Relaxed structures from a DFT study of MoCl adsorbed on Mo(110) precovered with 5.3 C per nm²

They can include metastable forms and reference structures, such as a clean host or a free molecule. Learned potentials proposed many of the starting structures, and made any amorphous part.

A slab (C6ClMo65), relaxed in rev-vdW-DF2 with the first 32 atoms held:
72
Lattice="10.9074 0 0 -3.6358 10.2836 0 0 0 22.5" pbc="T T F"
Mo 0 0 6
Mo 2.727 0 6
Mo 5.454 0 6
Mo 8.181 0 6
Mo -0.909 2.571 6
Mo 1.818 2.571 6
Mo 4.545 2.571 6
Mo 7.272 2.571 6
Mo -1.818 5.142 6
Mo 0.909 5.142 6
Mo 3.636 5.142 6
Mo 6.363 5.142 6
Mo -2.727 7.713 6
Mo 0 7.713 6
Mo 2.727 7.713 6
Mo 5.454 7.713 6
Mo 0.909 1.285 8.226
Mo 3.636 1.285 8.226
Mo 6.363 1.285 8.226
Mo 9.089 1.285 8.226
Mo 0 3.856 8.226
Mo 2.727 3.856 8.226
Mo 5.454 3.856 8.226
Mo 8.181 3.856 8.226
Mo -0.909 6.427 8.226
Mo 1.818 6.427 8.226
Mo 4.545 6.427 8.226
Mo 7.272 6.427 8.226
Mo -1.818 8.998 8.226
Mo 0.909 8.998 8.226
Mo 3.636 8.998 8.226
Mo 6.363 8.998 8.226
Mo -0.893 2.554 10.43
Mo 1.86 2.602 10.432
Mo 4.546 2.589 10.409
Mo 0.906 5.147 10.448
Mo 6.365 5.127 10.441
Mo 0.006 7.699 10.444
Mo 2.716 7.723 10.428
Mo 5.397 7.679 10.417
Mo 5.48 0.033 10.518
Mo 8.18 0.013 10.494
Mo 7.305 2.578 10.505
Mo -1.788 5.155 10.486
Mo 3.623 5.165 10.467
Mo -2.707 7.721 10.455
Mo -3.628 10.263 10.461
Mo -0.902 10.276 10.543
Mo 7.16 6.459 12.531
Mo 9.324 1.231 12.642
Mo 4.045 1.46 12.638
Mo 0.059 3.807 12.629
Mo 5.334 3.943 12.604
Mo 1.822 6.432 12.647
Mo 3.486 8.994 12.574
Mo 1.165 1.364 12.651
Mo 2.7 3.9 12.675
Mo 0.54 8.803 12.659
Mo 6.003 8.8 12.659
Mo 8.352 3.911 12.783
Mo 4.453 6.397 12.805
Mo -2.309 8.85 12.83
C -0.915 10.271 12.84
C 5.537 0.017 12.884
Mo 6.787 1.619 12.919
Mo -0.96 6.308 12.904
C 7.178 10.263 13.467
C 0.885 5.163 13.798
C 6.785 3.263 14.088
C 8.437 5.65 14.072
Mo 6.604 5.134 14.656
Cl 4.608 6.298 15.396

A slab (C6ClMo65), relaxed in rev-vdW-DF2 with the first 32 atoms held:
72
Lattice="10.9074 0 0 -3.6358 10.2836 0 0 0 22.5" pbc="T T F"
Mo 0 0 6
Mo 2.727 0 6
Mo 5.454 0 6
Mo 8.181 0 6
Mo -0.909 2.571 6
Mo 1.818 2.571 6
Mo 4.545 2.571 6
Mo 7.272 2.571 6
Mo -1.818 5.142 6
Mo 0.909 5.142 6
Mo 3.636 5.142 6
Mo 6.363 5.142 6
Mo -2.727 7.713 6
Mo 0 7.713 6
Mo 2.727 7.713 6
Mo 5.454 7.713 6
Mo 0.909 1.285 8.226
Mo 3.636 1.285 8.226
Mo 6.363 1.285 8.226
Mo 9.089 1.285 8.226
Mo 0 3.856 8.226
Mo 2.727 3.856 8.226
Mo 5.454 3.856 8.226
Mo 8.181 3.856 8.226
Mo -0.909 6.427 8.226
Mo 1.818 6.427 8.226
Mo 4.545 6.427 8.226
Mo 7.272 6.427 8.226
Mo -1.818 8.998 8.226
Mo 0.909 8.998 8.226
Mo 3.636 8.998 8.226
Mo 6.363 8.998 8.226
Mo 5.435 0.002 10.433
Mo 4.559 2.587 10.428
Mo 6.397 5.131 10.373
Mo 2.714 7.736 10.416
Mo 5.419 7.681 10.444
Mo 8.184 7.677 10.425
Mo 4.504 10.252 10.434
Mo 2.684 0.029 10.54
Mo 7.277 2.533 10.487
Mo 10.008 2.524 10.545
Mo 1.823 2.589 10.484
Mo 9.105 5.094 10.469
Mo 0.92 5.162 10.473
Mo 3.663 5.231 10.461
Mo -0.01 7.698 10.518
Mo 7.235 10.222 10.469
Mo 5.494 4.031 12.542
Mo 7.065 6.41 12.616
Mo -1.91 8.664 12.63
Mo 6.279 8.815 12.636
Mo 8.863 0.823 12.675
Mo 0.848 1.2 12.678
Mo 3.626 1.861 12.726
Mo 0.386 3.964 12.693
Mo 1.772 6.733 12.655
Mo 3.595 8.845 12.655
Mo 0.901 9.484 12.685
Mo 6.316 1.414 12.769
Mo 8.332 3.626 12.837
Mo 3.048 4.544 12.801
Mo -1.136 6.043 12.817
C 2.674 0.116 12.877
C 10.014 2.435 12.909
C -0.037 7.713 12.927
C 1.972 2.863 13.339
Mo 4.664 6.575 13.631
C 6.661 2.971 14.034
C 8.323 5.388 14.07
Mo 6.592 4.823 14.76
Cl 5.015 6.302 15.992

A slab (C6ClMo65), relaxed in rev-vdW-DF2 with the first 32 atoms held:
72
Lattice="10.9074 0 0 -3.6358 10.2836 0 0 0 22.5" pbc="T T F"
Mo 0 0 6
Mo 2.727 0 6
Mo 5.454 0 6
Mo 8.181 0 6
Mo -0.909 2.571 6
Mo 1.818 2.571 6
Mo 4.545 2.571 6
Mo 7.272 2.571 6
Mo -1.818 5.142 6
Mo 0.909 5.142 6
Mo 3.636 5.142 6
Mo 6.363 5.142 6
Mo -2.727 7.713 6
Mo 0 7.713 6
Mo 2.727 7.713 6
Mo 5.454 7.713 6
Mo 0.909 1.285 8.226
Mo 3.636 1.285 8.226
Mo 6.363 1.285 8.226
Mo 9.089 1.285 8.226
Mo 0 3.856 8.226
Mo 2.727 3.856 8.226
Mo 5.454 3.856 8.226
Mo 8.181 3.856 8.226
Mo -0.909 6.427 8.226
Mo 1.818 6.427 8.226
Mo 4.545 6.427 8.226
Mo 7.272 6.427 8.226
Mo -1.818 8.998 8.226
Mo 0.909 8.998 8.226
Mo 3.636 8.998 8.226
Mo 6.363 8.998 8.226
Mo 9.97 2.516 10.426
Mo 4.56 2.594 10.393
Mo 7.259 2.574 10.446
Mo 6.38 5.144 10.442
Mo -2.712 7.699 10.379
Mo 2.748 7.742 10.43
Mo 5.447 7.713 10.442
Mo 7.277 10.24 10.442
Mo 5.448 0 10.49
Mo 8.162 0.018 10.459
Mo 1.812 2.569 10.473
Mo -1.782 5.122 10.52
Mo 0.883 5.138 10.463
Mo 3.608 5.202 10.463
Mo -0.876 10.273 10.516
Mo 0.013 7.675 10.565
Mo 0.926 1.101 12.578
Mo 9.105 1.152 12.581
Mo 3.755 1.74 12.629
Mo 2.647 4.023 12.62
Mo 5.34 3.982 12.563
Mo 7.204 6.506 12.57
Mo -1.821 8.586 12.626
Mo 6.362 8.97 12.6
Mo -0.056 3.429 12.669
Mo 1.826 6.677 12.651
Mo 3.741 8.923 12.668
Mo 8.188 3.707 12.772
Mo 4.56 6.451 12.767
C 0.009 7.671 12.831
Mo 0.948 9.47 12.843
C 2.682 0.071 13.012
Mo 6.447 1.429 12.957
Mo -0.919 5.879 13.031
C 0.963 5.014 13.428
C 2.583 10.009 13.905
C 6.614 3.104 14.079
C 8.329 5.416 14.089
Mo 6.5 4.996 14.669
Cl 4.664 6.364 15.407

A slab (C6Mo64), relaxed in rev-vdW-DF2 with the first 32 atoms held:
70
Lattice="10.9074 0 0 -3.6358 10.2836 0 0 0 22.5" pbc="T T F"
Mo 0 0 6
Mo 2.727 0 6
Mo 5.454 0 6
Mo 8.181 0 6
Mo -0.909 2.571 6
Mo 1.818 2.571 6
Mo 4.545 2.571 6
Mo 7.272 2.571 6
Mo -1.818 5.142 6
Mo 0.909 5.142 6
Mo 3.636 5.142 6
Mo 6.363 5.142 6
Mo -2.727 7.713 6
Mo 0 7.713 6
Mo 2.727 7.713 6
Mo 5.454 7.713 6
Mo 0.909 1.285 8.226
Mo 3.636 1.285 8.226
Mo 6.363 1.285 8.226
Mo 9.089 1.285 8.226
Mo 0 3.856 8.226
Mo 2.727 3.856 8.226
Mo 5.454 3.856 8.226
Mo 8.181 3.856 8.226
Mo -0.909 6.427 8.226
Mo 1.818 6.427 8.226
Mo 4.545 6.427 8.226
Mo 7.272 6.427 8.226
Mo -1.818 8.998 8.226
Mo 0.909 8.998 8.226
Mo 3.636 8.998 8.226
Mo 6.363 8.998 8.226
Mo -1.797 5.102 10.446
Mo 6.392 5.133 10.45
Mo 3.678 5.197 10.406
Mo 2.717 7.733 10.428
Mo 5.458 7.696 10.429
Mo 8.183 7.687 10.416
Mo 1.798 10.279 10.397
Mo 4.523 10.252 10.416
Mo 7.271 2.544 10.452
Mo 1.832 2.597 10.49
Mo 4.551 2.602 10.482
Mo 0.924 5.155 10.48
Mo 0.001 7.701 10.506
Mo 7.247 10.231 10.455
Mo 2.69 0.034 10.553
Mo 10.008 2.534 10.568
Mo 1.77 6.637 12.605
Mo -1.873 8.616 12.631
Mo 3.602 8.907 12.611
Mo 6.36 8.887 12.64
Mo 8.906 0.823 12.684
Mo 0.871 1.165 12.7
Mo 6.333 1.3 12.682
Mo 0.429 3.917 12.749
Mo 5.547 4.051 12.703
Mo 2.998 4.327 12.717
Mo 7.156 6.415 12.668
Mo 4.551 6.58 12.671
Mo 0.914 9.444 12.658
Mo 3.634 1.824 12.801
Mo -1.063 6.01 12.775
C 2.689 0.07 12.87
C 10.015 2.44 12.89
Mo 8.277 3.601 12.896
C 0.022 7.686 12.913
C 1.937 2.757 13.517
C 6.643 2.794 13.862
C 8.365 5.316 13.873
